Relaxed surfaces of CsPt6Li3 (P-62m)

Miller indices refer to the conventional cell with roughly a = 4.6 Å, c = 10.5 Å. A slab's termination, or an adsorbate's site, needn't be the most stable one. Unless it was free, the lattice is the bulk crystal's, which may come from another functional.

A (0001) slab with Cs beyond the crystal's formula (Cs2Li3Pt6), relaxed in r2SCAN:
11
Lattice="4.6371 0 0 -2.3185 4.0158 0 0 0 26.9258" pbc="T T F"
Cs 0 0 8.441
Pt 1.555 0 11.364
Pt -0.778 1.347 11.364
Pt 1.541 2.669 11.364
Li 3.097 0 13.463
Li 0.77 1.334 13.463
Li -1.548 2.682 13.463
Pt 1.555 0 15.561
Pt -0.778 1.347 15.561
Pt 1.541 2.669 15.561
Cs 0 0 18.484
